Relaxed structures: Fm-3m NbN(100) on Fm-3m NbC(100)

1 cell of NbN(100) on 1 of NbC(100), with [01-1] along [011]; the film is strained by +1.6% and +1.6% in the plane and −0.3% along its normal. The learned potential PET-MAD placed the film on the substrate, for up to three pairs of terminations. DFT then relaxed up to 6 Å on each side of the interface, with the rest of the substrate held and the rest of the film rigid, and the same atoms of each slab alone.

The slab of Fm-3m NbC(100) alone (6 C and 6 Nb atoms), relaxed in r2SCAN+rVV10:
12
Lattice="3.1643 0 0 0 3.1643 0 0 0 25.6" pbc="T T F"
C 0.004 0 7.14
Nb 1.586 1.584 7.357
C 1.584 1.581 9.422
Nb 0.002 0 9.477
C 0 0 11.674
Nb 1.582 1.582 11.674
Nb 0 0 13.941
C 1.582 1.582 13.884
Nb 1.582 1.582 16.08
C 0 0 16.161
Nb 0 3.164 18.226
C 1.582 1.582 18.416
